Relaxed surfaces of MgHfMnO4 (P4122)

Miller indices refer to the conventional cell with roughly a = 6.2 Å, c = 8.7 Å. A slab's termination, or an adsorbate's site, needn't be the most stable one. Unless it was free, the lattice is the bulk crystal's, which may come from another functional.

A (110) slab (12 Hf, 12 Mg, 12 Mn and 48 O atoms), relaxed in r2SCAN+U:
84
Lattice="8.7525 0 0 0 8.8051 0 0 0 28.2076" pbc="T T F"
Mn 6.101 1.435 8.237
O 6.281 8.182 8.355
O 0.064 1.297 8.547
O 4.607 5.709 8.542
O 2.044 3.194 8.595
Mg 6.515 5.33 8.616
O 4.168 1.061 8.686
Mg 0.041 3.331 8.656
O 6.66 3.301 8.703
O 8.485 5.33 8.685
O 2.363 7.954 8.719
Hf 2.067 1.205 8.826
Hf 4.351 7.658 8.799
Mn 3.312 4.429 9.547
Mn 7.78 8.731 9.669
Hf 0.045 5.589 10.606
O 6.66 5.386 10.718
O 2.251 1.046 10.781
O 6.444 1.22 10.799
Hf 6.561 3.261 10.794
O 8.632 3.457 10.78
O 4.288 7.813 10.754
Mg 4.338 1.095 10.891
O 2.106 5.605 10.906
O 0.12 7.6 10.891
Mg 2.182 7.77 10.879
O 4.477 3.248 10.954
Mn 5.474 6.582 11.937
Mn 1.056 2.236 11.965
O 0.103 5.598 12.847
Mg 6.542 1.002 12.906
O 4.462 1.206 12.929
O 6.448 3.192 12.893
O 2.092 7.608 12.933
Mg 8.732 7.747 12.93
O 8.622 1.009 13.087
Hf 4.348 3.232 13.1
O 2.281 3.44 13.12
O 4.259 5.369 13.111
Hf 2.162 5.586 13.063
O 6.644 7.774 13.11
Mn 7.671 4.423 14.093
Mn 3.295 8.785 14.114
O 6.658 0.962 15.088
Hf 8.724 1.17 15.107
O 4.246 3.393 15.121
O 2.268 5.434 15.098
Hf 6.538 7.622 15.145
O 8.635 7.838 15.097
O 2.071 1.211 15.315
O 0.086 3.197 15.278
Mg 2.166 3.4 15.302
Mg 4.356 5.46 15.278
O 6.468 5.599 15.275
O 4.48 7.61 15.361
Mn 5.432 2.167 16.243
Mn 1.098 6.626 16.271
O 0.1 1.154 17.253
Mg 8.714 3.308 17.317
Mg 6.559 5.438 17.329
O 4.496 5.607 17.316
O 6.483 7.602 17.301
O 4.256 0.945 17.427
Hf 2.185 1.141 17.414
O 2.068 3.183 17.408
O 6.627 3.357 17.427
O 8.664 5.395 17.454
O 2.284 7.822 17.49
Hf 4.421 7.618 17.602
Mn 3.404 4.476 18.538
Mn 7.689 8.779 18.661
Hf 6.444 3.197 19.381
Hf 8.728 5.549 19.408
O 2.284 1.102 19.504
O 8.544 3.341 19.521
O 6.74 5.253 19.489
O 4.109 7.878 19.523
Mg 4.417 1.072 19.552
O 6.42 1.209 19.613
Mg 2.138 7.878 19.592
O 4.44 3.106 19.661
O 0.23 7.498 19.666
O 1.905 5.026 19.852
Mn 1.725 2.968 19.971

A (110) slab (12 Hf, 12 Mg, 12 Mn and 48 O atoms, net moment 2.5 μB), relaxed in r2SCAN+U with the first 28 atoms held:
84
Lattice="8.7525 0 0 0 8.8051 0 0 0 27.2431" pbc="T T F"
Mn 1.094 2.209 11.903
Mn 5.47 6.597 11.903
Mg 6.564 1.025 12.927
O 4.473 1.195 12.932
O 6.457 3.205 12.867
O 0.107 5.6 12.867
O 2.091 7.61 12.932
Mg 0 7.78 12.927
O 8.656 1.029 13.097
Hf 4.376 3.216 13.089
O 2.295 3.438 13.1
O 4.269 5.367 13.1
Hf 2.188 5.589 13.089
O 6.661 7.776 13.097
Mn 3.282 0 14.111
Mn 7.658 4.403 14.097
O 6.672 0.965 15.108
Hf 0 1.186 15.119
O 4.279 3.373 15.11
O 2.285 5.432 15.11
Hf 6.564 7.619 15.119
O 8.645 7.841 15.108
O 2.081 1.198 15.341
O 0.097 3.208 15.276
Mg 2.188 3.378 15.28
Mg 4.376 5.427 15.28
O 6.467 5.597 15.276
O 4.483 7.608 15.341
Mn 5.895 1.818 7.75
Mn 0.669 6.987 7.75
O 4.251 0.936 8.522
O 0.139 1.218 8.527
O 2.062 3.176 8.526
O 4.503 5.629 8.526
O 6.425 7.587 8.527
O 2.313 7.869 8.522
Hf 2.132 1.218 8.744
Mg 0.049 3.314 8.656
O 6.709 3.395 8.669
O 8.608 5.41 8.669
Mg 6.515 5.491 8.656
Hf 4.433 7.587 8.744
Mn 3.282 4.403 9.614
Mn 7.658 0 9.652
O 2.312 1.015 10.677
O 8.646 3.444 10.716
O 6.671 5.361 10.716
O 4.252 7.79 10.677
O 6.444 1.202 10.803
Hf 6.55 3.23 10.774
Hf 0.014 5.575 10.774
O 0.121 7.603 10.803
Mg 4.38 1.043 10.919
O 4.487 3.193 10.88
O 2.077 5.612 10.88
Mg 2.185 7.762 10.919
Mn 5.44 2.146 16.334
Mn 1.124 6.659 16.334
O 0.085 1.19 17.244
O 6.479 7.616 17.244
Mg 0.031 3.347 17.338
Mg 6.533 5.458 17.338
O 4.253 0.936 17.413
O 2.133 3.259 17.358
O 6.698 3.37 17.369
O 8.619 5.435 17.369
O 4.431 5.546 17.358
O 2.311 7.869 17.413
Hf 2.165 1.186 17.595
Hf 4.399 7.619 17.595
Mn 3.282 4.403 18.579
Mn 7.658 0 18.705
O 4.476 3.189 19.298
Hf 6.569 3.253 19.324
O 2.088 5.616 19.298
Hf 8.748 5.552 19.324
O 8.593 3.488 19.414
O 6.724 5.317 19.414
O 2.356 0.948 19.49
Mg 4.39 1.08 19.54
Mg 2.174 7.725 19.54
O 4.209 7.858 19.49
O 6.405 1.267 19.62
O 0.16 7.538 19.62

A (210) slab (16 Hf, 16 Mg, 16 Mn and 64 O atoms), relaxed in r2SCAN+U:
112
Lattice="8.7525 0 0 0 13.9221 0 0 0 27.3058" pbc="T T F"
O 6.337 12.612 7.51
Mg 6.477 0.555 7.978
O 4.529 0.948 8.081
O 8.377 1.017 8.275
O 6.335 3.133 8.621
O 6.35 9.733 8.828
Hf 4.373 2.721 8.942
O 2.319 3.009 8.931
Mn 8.444 2.935 9.016
Mg 4.479 9.705 8.963
Mn 3.635 13.397 9.028
Hf 6.638 11.706 9.123
O 0.12 4.978 9.368
O 8.663 11.948 9.431
Mn 6.459 4.951 9.537
O 4.352 11.581 9.512
O 4.233 4.768 9.578
Hf 2.15 4.918 9.723
Hf 8.73 0.073 9.959
O 2.027 6.896 10.038
O 6.641 13.71 10.058
Mg 0.029 6.893 10.216
O 2.103 0.005 10.279
O 6.732 6.871 10.287
Mn 0.764 10.623 10.6
Mg 6.559 8.918 10.657
O 4.263 2.169 10.832
O 4.372 9.12 10.79
O 0.151 1.913 10.855
Mg 2.159 2.104 10.947
O 8.64 8.858 10.875
O 6.442 11.006 11.38
O 2.265 4.143 11.527
Mn 3.202 7.612 11.531
Mn 5.542 0.664 11.555
Hf 4.424 11.043 11.63
Mg 4.33 4.084 11.682
O 6.347 4.318 11.652
O 2.291 11.215 11.733
O 0.105 13.339 12.133
Hf 6.509 6.231 12.225
O 4.261 13.057 12.229
O 8.611 6.412 12.276
Hf 2.16 13.278 12.345
O 4.414 6.15 12.418
Mg 8.717 1.49 12.815
O 6.622 8.286 12.774
O 2.079 1.316 12.854
Hf 8.7 8.455 12.893
Mn 7.586 11.876 12.9
Mn 1.031 4.872 13.01
O 6.665 1.419 13.082
O 2.035 8.405 13.085
Mg 6.56 3.428 13.511
O 0.064 10.349 13.62
O 4.252 10.559 13.586
O 8.628 3.363 13.72
O 4.44 3.573 13.686
Mg 2.184 10.494 13.795
O 6.411 5.517 14.22
O 2.289 12.503 14.224
Mn 5.407 9.051 14.295
Mn 3.21 2.046 14.406
Hf 4.324 5.467 14.413
O 2.246 5.636 14.532
Mg 4.34 12.432 14.491
O 6.455 12.606 14.452
O 0.038 7.772 14.888
Hf 6.536 0.644 14.961
O 4.235 7.511 15.03
O 8.638 0.866 15.077
Hf 2.133 7.691 15.081
O 4.481 0.583 15.173
O 6.667 2.707 15.573
Mg 8.706 9.838 15.623
Hf 0.048 2.879 15.676
O 1.971 9.604 15.654
Mn 7.578 6.31 15.774
O 6.642 9.779 15.779
Mn 1.166 13.258 15.751
O 2.065 2.916 15.926
O 4.264 5.064 16.431
Mg 6.535 11.818 16.359
O 8.748 4.802 16.516
O 8.639 11.753 16.474
O 4.527 12.009 16.451
Mg 2.183 5.004 16.649
Mn 5.14 3.299 16.706
O 2.356 7.051 17.019
O 6.479 13.917 17.027
Mg 4.405 7.029 17.09
O 2.264 0.212 17.247
O 6.403 7.026 17.268
Hf 4.354 13.849 17.347
Hf 6.526 9.004 17.583
O 8.61 9.154 17.728
O 8.728 2.341 17.793
Mn 2.083 8.971 17.769
O 4.287 1.974 17.875
O 4.497 8.944 17.938
Hf 2.262 2.216 18.183
Mn 8.011 0.525 18.278
Mg 0.103 4.217 18.343
Mn 4.068 10.987 18.289
O 6.695 10.913 18.375
Hf 8.749 11.201 18.363
O 1.974 4.189 18.478
O 1.959 10.789 18.685
O 4.001 12.905 19.031
O 0.152 12.974 19.225
Mg 2.101 13.367 19.328
O 1.96 1.31 19.795

A (102) slab (12 Hf, 12 Mg, 12 Mn and 48 O atoms), relaxed in r2SCAN+U with the first 36 atoms held:
84
Lattice="6.2261 0 0 0 15.2206 0 0 0 25.7409" pbc="T T F"
O 4.642 1.301 10.898
O 1.584 1.424 11.073
Mg 1.449 5.033 11.08
O 1.584 8.642 11.087
Mn 1.562 10.737 11.083
Mg 4.777 12.643 11.08
Mn 1.562 14.55 11.077
O 4.642 8.765 11.263
O 0.117 3.691 11.905
O 2.948 3.675 11.904
Mg 0 7.477 12.037
Hf 3.113 7.466 12.045
O 3.278 11.409 12.079
O 6.109 11.412 12.064
O 1.573 6.331 12.724
Mn 4.664 0.588 12.867
Hf 1.436 2.486 12.87
Mn 4.664 4.385 12.873
O 4.653 6.443 12.882
Hf 4.791 10.096 12.87
O 4.653 13.75 12.858
O 1.573 13.862 13.017
O 3.278 8.784 13.662
O 6.109 8.781 13.677
Mg 0 12.716 13.704
Hf 3.113 12.727 13.696
O 0.117 1.282 13.835
O 2.948 1.297 13.837
O 4.642 11.428 14.478
O 1.584 3.548 14.668
Mn 1.562 5.643 14.664
Mg 4.777 7.55 14.661
Mn 1.562 9.456 14.658
O 1.584 11.551 14.654
Mg 1.449 15.16 14.661
O 4.642 3.671 14.843
O 1.589 13.561 7.502
Mn 1.573 0.321 7.745
O 4.667 13.813 7.767
Mg 1.474 9.928 7.865
O 0.107 8.701 8.35
O 2.859 8.694 8.314
O 0.031 1.212 8.527
Mg 0.03 12.724 8.511
Hf 3.147 12.763 8.51
O 3.177 1.117 8.583
O 1.565 11.394 9.037
O 4.65 11.445 9.094
Hf 4.841 0.098 9.241
Mn 4.59 9.394 9.216
O 4.642 3.661 9.378
Hf 1.475 7.623 9.362
O 1.574 3.792 9.507
Mn 4.686 5.522 9.673
Mg 0.01 2.64 10.028
Hf 3.053 2.623 10.012
O 3.268 13.791 10.15
O 6.095 13.861 10.135
O 2.951 6.428 10.238
O 0.132 6.406 10.27
O 2.921 13.945 15.313
Hf 3.061 2.251 15.612
Mg 6.201 2.296 15.572
O 3.28 6.312 15.638
O 6.11 6.286 15.606
O 0.184 13.791 15.595
O 1.534 1.289 16.267
Mn 4.578 13.98 16.447
Hf 4.799 5.022 16.459
O 1.595 8.664 16.491
Hf 1.552 12.476 16.461
O 4.613 1.244 16.572
O 4.655 8.727 16.552
Mn 4.733 10.848 16.619
Mg 0.046 7.604 17.229
Hf 3.077 7.569 17.21
O 3.423 12.315 17.246
O 3.312 3.646 17.369
O 6.113 3.682 17.389
O 0.234 11.476 17.39
Mn 1.603 4.647 17.841
O 4.656 6.389 17.939
Mg 4.758 2.478 17.993
O 1.585 6.558 18.169

A (103) slab (16 Hf, 16 Mg, 16 Mn and 64 O atoms), relaxed in r2SCAN+U with the first 44 atoms held:
112
Lattice="6.2261 0 0 0 20.6274 0 0 0 25.5768" pbc="T T F"
Hf 3.113 16.475 10.846
Hf 1.436 0.895 10.897
Hf 3.113 5.942 10.948
Mg 0 5.954 10.943
Mg 4.777 11.209 10.897
Mg 0 16.463 10.851
Mn 4.664 2.764 11.229
Mn 1.562 13.087 11.225
O 1.573 4.707 11.42
O 4.642 15.06 11.39
O 4.653 4.789 11.596
O 1.584 15.151 11.585
O 0.117 20.169 11.638
O 2.948 20.183 11.643
O 3.278 9.819 11.666
O 6.109 9.826 11.652
Hf 4.791 8.39 12.218
Mg 1.449 18.703 12.218
O 3.278 6.96 12.77
O 6.109 6.954 12.784
O 4.653 11.99 12.84
O 0.117 17.238 12.797
O 2.948 17.223 12.793
O 1.584 1.629 12.851
O 4.642 1.72 13.045
O 1.573 12.072 13.016
Mn 1.562 3.692 13.211
Mn 4.664 14.015 13.206
Mg 4.777 5.571 13.539
Mg 0 10.825 13.493
Hf 3.113 10.837 13.488
Hf 1.436 15.884 13.539
Mg 0 0.317 13.584
Hf 3.113 0.304 13.59
Mn 1.562 7.449 13.867
Mn 4.664 17.753 13.871
O 4.642 9.422 14.032
O 1.573 19.697 14.062
O 1.584 9.513 14.226
O 4.653 19.779 14.237
O 3.278 4.182 14.308
O 6.109 4.188 14.294
O 0.117 14.531 14.28
O 2.948 14.546 14.285
O 0.076 7.644 7.437
O 0.596 17.239 7.505
O 4.642 2.554 7.553
O 1.59 13.069 7.719
O 1.562 2.512 7.763
O 4.635 12.951 7.841
Mn 1.542 15.21 7.926
Mn 4.626 4.357 8.206
Hf 3.155 1.412 8.27
Mg 6.171 1.407 8.266
Hf 1.298 6.509 8.334
Mg 0.038 11.79 8.339
Hf 2.996 11.812 8.342
Mg 5.108 16.774 8.339
Mn 1.233 18.688 8.596
O 4.654 0.076 8.688
O 1.536 10.439 8.739
O 2.956 5.292 8.841
Mn 5.218 8.639 8.764
O 4.638 10.477 8.833
O 1.58 0.049 8.916
O 3.393 15.576 8.895
O 0.115 5.116 8.977
O 6.183 15.335 9.166
Mg 1.458 3.62 9.504
Hf 4.79 14.012 9.586
O 2.973 2.245 10.088
O 0.116 2.256 10.148
O 1.522 7.293 10.103
O 4.692 17.648 10.106
O 3.252 12.569 10.16
O 6.081 12.579 10.207
O 4.648 7.343 10.333
O 1.583 17.711 10.367
Mn 1.586 9.517 10.546
Mn 4.655 19.698 10.506
Mg 1.492 13.103 14.915
Hf 4.709 2.853 14.96
O 3.259 1.315 15.417
O 0.152 11.604 15.436
O 2.937 11.634 15.388
O 6.069 1.29 15.453
O 4.732 6.363 15.466
O 1.522 16.656 15.474
O 1.608 6.509 15.656
O 4.668 16.773 15.719
Mn 1.378 18.731 15.925
Mg 0.113 5.149 16.038
Mn 4.709 8.295 16.093
Hf 1.485 10.161 16.127
Mg 6.128 15.227 16.12
Mg 4.748 20.549 16.125
Mn 1.516 2.127 16.208
Mn 4.681 12.278 16.199
Hf 3 15.286 16.444
Hf 3.169 5.242 16.467
O 4.731 3.869 16.648
O 1.594 3.963 16.731
O 1.464 14.131 16.678
O 4.602 14.136 16.726
O 3.181 19.326 16.736
O 3.026 9.177 16.84
O 0.278 8.86 16.955
O 5.956 19.158 17.043
Hf 4.375 17.957 17.288
Mg 1.845 7.645 17.354
O 3.056 6.352 18.002
O 3.289 16.493 18.026

A (001) slab (16 Hf, 16 Mg, 16 Mn and 64 O atoms), relaxed in r2SCAN+U with the first 58 atoms held:
112
Lattice="6.2261 0 0 0 12.4523 0 0 0 32.505" pbc="T T F"
Mn 1.562 4.664 11.876
Mn 1.562 10.891 11.876
O 3.278 1.584 12.863
O 6.109 1.573 12.873
O 3.278 7.81 12.863
O 6.109 7.799 12.873
Mg 4.777 0 12.97
Hf 4.791 3.113 12.97
Mg 4.777 6.226 12.97
Hf 4.791 9.339 12.97
O 3.278 4.642 13.077
O 6.109 4.653 13.067
O 3.278 10.868 13.077
O 6.109 10.879 13.067
Mn 1.562 1.562 14.064
Mn 1.562 7.788 14.064
O 4.642 3.278 15.051
O 4.653 6.109 15.062
O 4.642 9.504 15.051
O 4.653 12.335 15.062
Mg 0 4.777 15.158
Hf 3.113 4.791 15.158
Mg 0 11.003 15.158
Hf 3.113 11.017 15.158
O 1.584 3.278 15.266
O 1.573 6.109 15.255
O 1.584 9.504 15.266
O 1.573 12.335 15.255
Mn 4.664 1.562 16.253
Mn 4.664 7.788 16.253
O 2.948 4.642 17.239
O 0.117 4.653 17.25
O 0.117 10.879 17.25
O 2.948 10.868 17.239
Mg 1.449 0 17.347
Hf 1.436 3.113 17.347
Mg 1.449 6.226 17.347
Hf 1.436 9.339 17.347
O 0.117 1.573 17.444
O 0.117 7.799 17.444
O 2.948 1.584 17.454
O 2.948 7.81 17.454
Mn 4.664 4.664 18.441
Mn 4.664 10.891 18.441
O 1.573 0.117 19.438
O 1.584 2.948 19.428
O 1.573 6.343 19.438
O 1.584 9.174 19.428
Mg 0 1.449 19.535
Hf 3.113 1.436 19.535
Mg 0 7.675 19.535
Hf 3.113 7.662 19.535
O 4.653 0.117 19.632
O 4.642 2.948 19.642
O 4.653 6.343 19.632
O 4.642 9.174 19.642
Mn 1.562 4.664 20.629
Mn 1.562 10.891 20.629
O 3.038 4.692 8.435
O 0.107 4.633 8.464
O 0.026 10.762 8.529
O 2.696 10.832 8.496
O 0.251 1.693 8.655
Mg 1.543 6.162 8.718
Mn 4.731 6.183 8.679
O 0.13 7.611 8.651
O 2.909 7.709 8.719
Hf 1.38 9.325 8.676
Mg 1.279 12.307 8.685
O 3.094 1.811 8.751
Hf 1.586 3.218 8.774
Mn 4.74 3.211 8.777
Mn 4.479 10.838 9.493
O 1.561 0.118 10.68
O 1.606 2.959 10.725
O 1.5 9.169 10.661
Mg 0.019 1.426 10.803
Hf 3.171 1.358 10.787
O 1.577 6.343 10.757
O 4.66 6.412 10.797
Mg 0.01 7.667 10.808
Hf 3.124 7.681 10.794
O 4.664 0.047 10.856
O 4.696 2.843 10.876
O 4.593 9.214 10.901
O 6.075 1.555 21.595
O 3.292 7.834 21.637
O 6.161 7.791 21.641
O 3.256 1.585 21.651
Hf 4.782 3.114 21.703
Mg 4.795 12.424 21.689
O 6.125 4.605 21.789
O 3.286 4.668 21.784
Mg 4.83 6.238 21.79
Hf 4.836 9.276 21.755
O 3.288 10.906 21.798
O 6.121 10.899 21.776
Mn 1.384 1.698 22.864
Mn 1.562 7.885 23
O 4.574 3.176 23.789
Mg 0.102 4.734 23.843
Hf 3.07 4.832 23.773
O 4.721 5.884 23.837
O 4.678 9.637 23.765
Hf 3.108 10.912 23.768
Mg 0.032 10.977 23.817
O 1.583 6.095 23.919
O 4.76 12.311 23.875
O 1.661 3.327 24.046
O 1.553 9.721 23.984
O 1.983 0.146 24.091
Mn 3.644 1.47 24.269
